Relaxed surfaces of CaC2 (R-3m)

Miller indices refer to the conventional cell with roughly a = 7.2 Å, c = 7.9 Å. A slab's termination, or an adsorbate's site, needn't be the most stable one. Unless it was free, the lattice is the bulk crystal's, which may come from another functional.

A (10-14) slab (72 C and 36 Ca atoms), relaxed in r2SCAN with the first 38 atoms held:
108
Lattice="8.9012 0 0 0 14.6911 0 0 0 26.5963" pbc="T T F"
Ca 3.222 3.673 11.369
Ca 3.222 11.018 11.369
C 3.897 1.235 11.599
C 3.897 6.11 11.599
C 3.897 8.581 11.599
C 3.897 13.456 11.599
C 4.586 0 11.787
C 4.586 7.346 11.787
Ca 6.253 1.836 12.333
Ca 6.253 5.509 12.333
Ca 6.253 9.182 12.333
Ca 6.253 12.855 12.333
C 7.92 3.673 12.88
C 7.92 11.018 12.88
C 8.609 2.437 13.068
C 8.609 4.908 13.068
C 8.609 9.783 13.068
C 8.609 12.254 13.068
Ca 0.383 0 13.298
Ca 0.383 7.346 13.298
C 1.058 2.437 13.529
C 1.058 4.908 13.529
C 1.058 9.783 13.529
C 1.058 12.254 13.529
C 1.747 3.673 13.716
C 1.747 11.018 13.716
Ca 3.414 1.836 14.263
Ca 3.414 5.509 14.263
Ca 3.414 9.182 14.263
Ca 3.414 12.855 14.263
C 5.081 0 14.809
C 5.081 7.346 14.809
C 5.77 1.235 14.997
C 5.77 6.11 14.997
C 5.77 8.581 14.997
C 5.77 13.456 14.997
Ca 6.445 3.673 15.228
Ca 6.445 11.018 15.228
Ca 7.807 3.673 7.515
C 0.496 1.885 7.674
C 0.496 5.461 7.674
C 0.887 0.836 8.272
Ca 3.114 1.891 8.335
Ca 3.114 5.454 8.335
C 0.887 6.51 8.272
Ca 3.148 9.222 8.463
Ca 3.148 12.815 8.463
C 4.794 3.673 8.633
C 4.75 11.018 8.826
C 5.428 2.424 8.98
C 5.428 4.921 8.98
C 1.407 7.543 9.016
C 1.407 14.493 9.016
C 5.418 9.777 9.078
C 5.418 12.26 9.078
Ca 6.009 7.363 9.475
Ca 6.009 14.674 9.475
C 6.74 9.777 9.597
C 6.74 12.26 9.597
C 6.676 2.426 9.672
C 6.676 4.92 9.672
C 7.413 11.018 9.821
C 7.317 3.673 9.989
C 2.245 7.362 10.233
C 2.245 14.675 10.233
Ca 0.127 1.901 10.395
Ca 0.127 5.445 10.395
Ca 0.153 9.268 10.367
Ca 0.153 12.768 10.367
C 2.7 1.256 10.796
C 2.7 6.089 10.796
C 2.693 8.603 10.86
C 2.693 13.434 10.86
C 6.974 8.603 15.737
C 6.974 13.434 15.737
C 6.967 1.256 15.801
C 6.967 6.089 15.801
Ca 0.639 1.901 16.201
Ca 0.639 5.445 16.201
Ca 0.613 9.268 16.229
Ca 0.613 12.768 16.229
C 7.422 7.362 16.364
C 7.422 14.675 16.364
C 2.35 3.673 16.608
C 2.254 11.018 16.775
C 2.991 2.426 16.924
C 2.991 4.92 16.924
C 2.927 9.777 16.999
C 2.927 12.26 16.999
Ca 3.658 7.363 17.122
Ca 3.658 14.674 17.122
C 4.249 9.777 17.518
C 4.249 12.26 17.518
C 4.239 2.424 17.616
C 4.239 4.921 17.616
C 8.26 7.543 17.581
C 8.26 14.493 17.581
C 4.918 11.018 17.77
C 4.874 3.673 17.964
Ca 6.519 9.222 18.134
Ca 6.519 12.815 18.134
C 8.78 0.836 18.325
Ca 6.553 1.891 18.261
Ca 6.553 5.454 18.261
C 8.78 6.51 18.325
C 0.27 1.885 18.922
C 0.27 5.461 18.922
Ca 1.861 3.673 19.081

A (10-14) slab (36 C and 18 Ca atoms), relaxed in r2SCAN with the first 21 atoms held:
54
Lattice="7.3456 0 0 0 8.9012 0 0 0 26.0499" pbc="T T F"
Ca 1.836 6.253 10.822
Ca 5.509 6.253 10.822
C 3.673 7.92 11.369
C 2.437 8.609 11.556
C 4.908 8.609 11.556
Ca 0 0.383 11.787
C 2.437 1.058 12.018
C 4.908 1.058 12.018
C 3.673 1.747 12.205
Ca 1.836 3.414 12.752
Ca 5.509 3.414 12.752
C 0 5.081 13.298
C 1.235 5.77 13.486
C 6.11 5.77 13.486
Ca 3.673 6.445 13.716
C 1.235 7.12 13.947
C 6.11 7.12 13.947
C 0 7.809 14.135
Ca 1.836 0.575 14.681
Ca 5.509 0.575 14.681
C 3.673 2.242 15.228
C 3.673 5.257 7.184
C 2.406 5.549 7.393
C 4.939 5.549 7.393
Ca 0 5.674 7.908
C 2.417 6.867 8.119
C 4.929 6.867 8.119
C 3.673 7.482 8.357
Ca 1.886 0.267 9.038
Ca 5.46 0.267 9.038
Ca 3.673 3.536 9.313
C 0 1.893 9.412
C 1.248 2.595 9.565
C 6.097 2.595 9.565
C 1.245 3.948 10.022
C 6.101 3.948 10.022
C 0 4.614 10.271
C 2.441 2.958 15.38
C 4.905 2.958 15.38
Ca 0 3.63 15.574
C 2.442 4.227 16.031
C 4.904 4.227 16.031
C 3.673 4.802 16.502
Ca 1.752 6.642 16.548
Ca 5.594 6.642 16.548
C 0 8.237 17.173
C 1.24 0.023 17.378
C 6.105 0.023 17.378
Ca 3.673 0.758 17.593
C 1.234 1.367 17.819
C 6.111 1.367 17.819
C 0 2.054 18.028
Ca 1.807 3.634 18.396
Ca 5.538 3.634 18.396

A (0001) slab (24 C and 12 Ca atoms), relaxed in r2SCAN with the first 18 atoms held:
36
Lattice="7.3456 0 0 3.6728 6.3615 0 0 0 23.1491" pbc="T T F"
Ca 1.836 1.06 10.225
Ca 5.509 1.06 10.225
C 7.346 2.815 10.24
C 6.11 3.528 10.21
C 8.581 3.528 10.21
Ca 3.673 4.241 10.225
C 6.11 4.954 10.24
C 8.581 4.954 10.24
C 7.346 5.667 10.21
C 3.673 0.694 12.939
C 2.437 1.407 12.909
C 4.908 1.407 12.909
Ca 7.346 2.12 12.924
C 2.437 2.834 12.939
C 4.908 2.834 12.939
C 3.673 3.547 12.909
Ca 5.509 5.301 12.924
Ca 9.182 5.301 12.924
C 1.238 0.715 7.485
C 6.107 0.715 7.485
C 7.346 1.434 7.464
C 3.673 4.932 7.485
C 4.915 5.644 7.464
C 9.776 5.644 7.464
Ca 5.555 3.207 7.59
Ca 9.136 3.207 7.59
Ca 7.346 6.309 7.59
Ca 3.673 0.053 15.559
Ca 1.882 3.154 15.559
Ca 5.463 3.154 15.559
C 1.242 0.717 15.685
C 6.103 0.717 15.685
C 7.346 1.43 15.664
C 3.673 4.927 15.685
C 4.911 5.647 15.664
C 9.78 5.647 15.664

A (12-32) slab (72 C and 36 Ca atoms), relaxed in r2SCAN with the first 38 atoms held:
108
Lattice="8.9012 0 0 0.766 13.7102 0 0 0 27.4246" pbc="T T F"
Ca 8.71 0.508 11.645
Ca 9.093 7.363 11.645
C 7.537 3.582 11.869
C 7.92 10.437 11.869
C 6.354 0.21 12.546
C 6.737 7.065 12.546
C 0.675 4.792 12.564
C 1.058 11.647 12.564
Ca 2.839 2.306 12.679
Ca 3.031 5.734 12.679
Ca 3.222 9.162 12.679
Ca 3.414 12.589 12.679
C 8.226 4.403 12.812
C 5.387 6.676 12.793
C 8.609 11.258 12.812
C 5.77 13.531 12.793
C 7.043 1.031 13.488
C 7.426 7.886 13.488
Ca 5.87 4.105 13.712
Ca 6.253 10.96 13.712
C 4.315 0.324 13.936
C 4.698 7.179 13.936
C 6.354 1.534 14.632
C 3.514 3.807 14.613
C 6.737 8.389 14.632
C 3.897 10.662 14.613
Ca 8.71 2.476 14.746
Ca 8.901 5.903 14.746
Ca 9.093 9.331 14.746
Ca 9.284 12.758 14.746
C 5.004 1.144 14.879
C 2.164 3.418 14.86
C 5.387 8 14.879
C 2.547 10.273 14.86
C 4.203 4.627 15.556
C 4.586 11.483 15.556
Ca 2.648 0.847 15.78
Ca 3.031 7.702 15.78
Ca 5.495 0.881 7.68
C 5.082 3.361 8.311
Ca 4.521 10.926 8.369
C 7.187 11.078 8.41
Ca 8.52 8.936 8.464
C 7.641 12.322 8.472
Ca 0.256 1.573 8.748
C 6.266 3.46 8.764
Ca 9.092 5.404 8.781
C 8.167 13.526 8.781
C 4.464 13.262 8.863
C 3.11 12.867 9.04
C 7.578 3.466 9.185
C 2.298 6.426 9.359
Ca 0.971 11.765 9.414
C 4.189 0.675 9.583
Ca 3.053 4.01 9.58
C 1.526 7.599 9.559
C 3.6 6.4 9.955
C 4.254 7.645 10.081
C 3.595 8.896 10.1
C 2.358 13.548 10.061
C 2.114 8.789 10.177
C 0.73 3.508 10.474
C 8.181 3.47 10.528
Ca 5.902 5.699 10.508
C 3.469 1.327 10.586
Ca 5.89 2 10.747
Ca 6.25 8.949 10.736
Ca 6.511 12.505 10.659
C 2.164 0.815 10.897
C 8.669 9.718 10.865
C 1.238 9.758 10.968
C 1.418 4.177 11.515
C 1.841 10.855 11.699
C 1.381 4.21 15.725
C 1.805 10.888 15.91
C 0.293 0.54 16.527
C 1.985 5.307 16.457
C 3.455 5.347 16.559
Ca 5.874 6.116 16.688
Ca 6.233 13.065 16.677
C 7.888 0.027 16.839
Ca 5.613 2.56 16.765
Ca 6.221 9.366 16.917
C 3.943 11.595 16.897
C 2.492 11.557 16.951
C 1.109 6.276 17.248
C 8.529 6.169 17.324
C 7.87 7.42 17.344
C 0.865 1.517 17.364
C 8.524 8.665 17.469
C 7.169 0.68 17.841
Ca 9.071 11.055 17.845
C 1.697 7.466 17.866
Ca 2.252 3.299 18.01
C 0.925 8.639 18.065
C 4.546 11.599 18.24
C 9.014 2.198 18.384
C 3.957 1.539 18.644
C 7.66 1.803 18.561
Ca 3.032 9.661 18.643
C 5.858 11.605 18.661
Ca 2.967 13.492 18.677
C 4.483 2.743 18.952
C 4.936 3.987 19.015
Ca 3.604 6.129 18.961
Ca 7.603 4.139 19.056
C 7.041 11.704 19.114
Ca 5.863 0.474 19.745
